Relaxed structures from a DFT study of atomic H adsorbed on amorphous InGaZnO4 with 6.9 OH per nm²

They can include metastable forms and reference structures, such as a clean host or a free molecule. Learned potentials proposed many of the starting structures, and made any amorphous part.

A slab (Ga12H15In12O55Zn12, net moment 1 μB), relaxed in r2SCAN+rVV10 with the first 49 atoms held:
106
Lattice="10.829 0 0 0.3179 10.7511 0 0 0 29" pbc="T T F"
H 6.159 1.301 5.038
H 9.985 6.903 5
O 6.706 1.677 5.732
H 1.831 8.44 5.737
O 10.09 6.826 5.95
H 6.772 5.285 6.134
O 8.868 9.608 6.05
O 2.513 8.651 6.381
H 3.297 10.146 6.561
Zn 3.717 7.121 6.902
Zn 6.086 3.032 7.03
O 6.423 4.947 6.963
O 2.601 5.678 7.016
In 7.698 0.346 7.124
Zn 0.766 6.134 7.088
Ga 9.493 8.29 7.071
O 3.888 10.652 7.162
O 5.386 7.717 7.442
O 4.489 2.702 8.114
O 0.259 7.92 8.051
O 1.716 3.176 8.243
Zn 1.709 9.127 8.236
Ga 4.83 9.322 8.173
O 7.258 2.042 8.269
In 2.622 1.39 8.402
H 9.552 5.044 8.396
O 10.501 5.272 8.447
O 8.415 7.617 8.45
O 6.345 10.305 8.376
In 3.377 4.463 8.578
In 6.727 6.307 8.645
O 9.246 10.389 8.787
O 0.994 0.127 8.881
O 3.435 8.629 9.243
In 5.629 1.426 9.6
O 8.09 4.944 9.619
O 4.987 5.459 9.582
Ga 10.218 0.599 9.681
O 9.913 2.411 9.734
Zn 8.079 2.971 9.749
In 10.23 7.105 9.838
In 7.68 9.351 9.783
In 0.573 3.853 9.89
O 3.678 0.929 10.12
O 2.184 5.177 10.183
Zn 4.381 7.154 10.381
O 6.287 7.765 10.385
O 6.467 2.804 10.964
Zn 2.419 8.977 10.968
O 0.567 8.495 10.903
O 6.537 0.047 10.998
Zn 5.361 4.343 11.147
O 1.578 2.399 11.159
O 10.433 5.529 11.215
Ga 8.708 4.971 11.431
O 9.991 0.348 11.539
O 8.76 8.386 11.471
Ga 2.923 1.197 11.887
O 3.282 7.299 11.907
Ga 7.103 7.676 12.035
Ga 10.297 9.346 12.1
O 8.94 3.328 12.258
In 2.236 5.438 12.273
O 3.09 10.098 12.325
In 10.782 2.163 12.451
O 7.518 5.931 12.53
In 6.49 1.208 12.639
O 4.24 4.627 12.667
O 4.448 1.751 12.922
Zn 4.061 8.588 13.165
O 5.972 8.349 13.294
O 1.624 1.264 13.466
O 0.942 4.016 13.582
Ga 4.84 3.353 13.849
O 1.176 6.557 13.82
O 10.739 9.504 13.887
O 6.67 2.852 14.045
O 7.745 10.668 14.047
Ga 8.473 3.245 14.065
Zn 1.844 10.224 14.209
H 1.701 7.239 14.293
O 9.783 2.02 14.478
Ga 7.633 6.062 14.455
Zn 9.218 0.232 14.743
O 2.871 8.622 14.744
Ga 6.909 9.171 14.682
O 9.042 4.886 14.764
Ga 0.161 5.262 14.795
H 5.364 6.132 14.854
O 8.152 7.775 14.861
In 1.584 2.501 15.093
O 6.016 5.449 15.057
O 3.662 3.203 15.317
Zn 10.022 8.314 15.281
H 3.369 8.757 15.561
O 1.46 0.612 16.03
H 3.764 3.915 15.96
O 5.731 9.364 16.041
O 10.683 6.697 16.082
O 0.857 4.124 16.242
H 5.571 10.291 16.244
O 9.808 9.949 16.395
H 0.714 0.402 16.605
H 10.097 6.428 16.796
H 0.302 3.988 17.015
H 9.098 9.944 17.043

A slab (Ga12H15In12O55Zn12, net moment 1 μB), relaxed in r2SCAN+rVV10 with the first 49 atoms held:
106
Lattice="10.829 0 0 0.3179 10.7511 0 0 0 29" pbc="T T F"
H 6.159 1.301 5.038
H 9.985 6.903 5
O 6.706 1.677 5.732
H 1.831 8.44 5.737
O 10.09 6.826 5.95
H 6.772 5.285 6.134
O 8.868 9.608 6.05
O 2.513 8.651 6.381
H 3.297 10.146 6.561
Zn 3.717 7.121 6.902
Zn 6.086 3.032 7.03
O 6.423 4.947 6.963
O 2.601 5.678 7.016
In 7.698 0.346 7.124
Zn 0.766 6.134 7.088
Ga 9.493 8.29 7.071
O 3.888 10.652 7.162
O 5.386 7.717 7.442
O 4.489 2.702 8.114
O 0.259 7.92 8.051
O 1.716 3.176 8.243
Zn 1.709 9.127 8.236
Ga 4.83 9.322 8.173
O 7.258 2.042 8.269
In 2.622 1.39 8.402
H 9.552 5.044 8.396
O 10.501 5.272 8.447
O 8.415 7.617 8.45
O 6.345 10.305 8.376
In 3.377 4.463 8.578
In 6.727 6.307 8.645
O 9.246 10.389 8.787
O 0.994 0.127 8.881
O 3.435 8.629 9.243
In 5.629 1.426 9.6
O 8.09 4.944 9.619
O 4.987 5.459 9.582
Ga 10.218 0.599 9.681
O 9.913 2.411 9.734
Zn 8.079 2.971 9.749
In 10.23 7.105 9.838
In 7.68 9.351 9.783
In 0.573 3.853 9.89
O 3.678 0.929 10.12
O 2.184 5.177 10.183
Zn 4.381 7.154 10.381
O 6.287 7.765 10.385
O 6.467 2.804 10.964
Zn 2.419 8.977 10.968
O 0.569 8.484 10.934
O 6.572 0.074 10.979
O 1.576 2.466 11.222
O 10.424 5.545 11.229
Zn 5.733 4.596 11.272
Ga 8.696 5.003 11.419
O 8.758 8.33 11.428
O 9.958 0.324 11.52
Ga 2.922 1.204 11.882
O 3.25 7.274 11.938
Ga 7.121 7.56 12.109
Ga 10.252 9.314 12.108
In 2.443 5.318 12.207
O 7.216 5.721 12.249
O 8.975 3.361 12.265
In 10.723 2.094 12.42
O 3.002 10.117 12.357
In 6.53 1.271 12.592
O 4.365 4.613 12.683
O 4.446 1.681 12.937
O 5.931 8.522 13.168
Zn 4.027 8.585 13.182
O 1.601 1.356 13.488
O 1.238 4.346 13.682
Ga 4.811 3.277 13.824
O 10.71 9.604 13.871
Ga 8.431 3.368 14.045
O 7.441 0.053 14.054
O 6.653 2.918 14.054
O 8.268 7.809 14.228
Zn 1.791 10.258 14.159
O 9.795 2.154 14.478
Ga 7.022 9.203 14.491
Zn 9.251 0.332 14.731
O 2.779 8.597 14.732
O 9.094 4.969 14.766
Ga 10.952 5.207 14.835
H 1.389 7.353 14.883
In 1.598 2.541 15.139
O 0.512 6.97 15.109
O 3.683 3.187 15.343
Ga 7.918 6.328 15.3
Zn 9.955 8.344 15.344
O 6.255 5.702 15.584
H 3.185 8.717 15.597
H 5.682 6.464 15.733
O 1.459 0.627 16.03
H 3.842 3.906 15.967
O 6.343 8.952 16.164
O 0.696 4.109 16.304
O 9.785 10.023 16.377
H 0.711 0.415 16.603
H 5.983 9.754 16.554
O 8.969 6.984 16.712
H 10.82 3.855 16.91
H 9.045 10.031 16.991
H 8.425 7.457 17.35

A slab (Ga12H14In12O55Zn12), relaxed in r2SCAN+rVV10 with the first 49 atoms held:
105
Lattice="10.829 0 0 0.3179 10.7511 0 0 0 29" pbc="T T F"
H 6.159 1.301 5.038
H 9.985 6.903 5
O 6.706 1.677 5.732
H 1.831 8.44 5.737
O 10.09 6.826 5.95
H 6.772 5.285 6.134
O 8.868 9.608 6.05
O 2.513 8.651 6.381
H 3.297 10.146 6.561
Zn 3.717 7.121 6.902
Zn 6.086 3.032 7.03
O 6.423 4.947 6.963
O 2.601 5.678 7.016
In 7.698 0.346 7.124
Zn 0.766 6.134 7.088
Ga 9.493 8.29 7.071
O 3.888 10.652 7.162
O 5.386 7.717 7.442
O 4.489 2.702 8.114
O 0.259 7.92 8.051
O 1.716 3.176 8.243
Zn 1.709 9.127 8.236
Ga 4.83 9.322 8.173
O 7.258 2.042 8.269
In 2.622 1.39 8.402
H 9.552 5.044 8.396
O 10.501 5.272 8.447
O 8.415 7.617 8.45
O 6.345 10.305 8.376
In 3.377 4.463 8.578
In 6.727 6.307 8.645
O 9.246 10.389 8.787
O 0.994 0.127 8.881
O 3.435 8.629 9.243
In 5.629 1.426 9.6
O 8.09 4.944 9.619
O 4.987 5.459 9.582
Ga 10.218 0.599 9.681
O 9.913 2.411 9.734
Zn 8.079 2.971 9.749
In 10.23 7.105 9.838
In 7.68 9.351 9.783
In 0.573 3.853 9.89
O 3.678 0.929 10.12
O 2.184 5.177 10.183
Zn 4.381 7.154 10.381
O 6.287 7.765 10.385
O 6.467 2.804 10.964
Zn 2.419 8.977 10.968
O 0.566 8.499 10.875
O 6.593 0.086 10.972
O 1.555 2.386 11.14
Zn 5.409 4.367 11.168
O 10.409 5.525 11.191
O 8.779 8.368 11.419
O 10.004 0.34 11.525
Ga 8.691 4.971 11.453
Ga 2.886 1.192 11.891
O 3.293 7.309 11.886
Ga 7.126 7.675 12.06
Ga 10.311 9.337 12.105
O 8.904 3.294 12.194
In 2.252 5.429 12.285
O 3.045 10.112 12.307
In 10.771 2.179 12.467
O 7.447 5.902 12.498
In 6.471 1.213 12.636
O 4.232 4.603 12.637
O 4.428 1.723 12.887
O 5.956 8.54 13.147
Zn 4.045 8.604 13.161
O 1.623 1.292 13.475
O 0.9 4.038 13.578
Ga 4.774 3.312 13.82
O 1.275 6.565 13.751
O 10.725 9.523 13.879
O 6.616 2.903 13.987
Ga 8.434 3.245 14.021
O 7.364 0.01 14.104
H 1.774 7.263 14.22
Zn 1.796 10.252 14.241
O 9.728 1.999 14.421
Ga 7.722 6.102 14.485
O 8.209 7.861 14.512
O 9.039 4.853 14.63
Ga 6.909 9.188 14.607
Zn 9.2 0.207 14.744
O 2.879 8.681 14.723
Ga 0.179 5.372 14.848
In 1.515 2.536 15.107
O 6.128 5.613 15.197
O 3.63 3.201 15.287
Zn 10.092 8.246 15.354
H 3.382 8.772 15.541
H 5.695 6.371 15.606
H 3.69 3.961 15.879
O 1.375 0.637 16.016
O 10.545 6.636 16.04
O 5.738 9.085 15.982
O 0.966 4.188 16.225
O 9.789 9.936 16.364
H 5.716 9.865 16.542
H 0.645 0.414 16.607
H 0.537 4.279 17.08
H 9.142 9.916 17.073
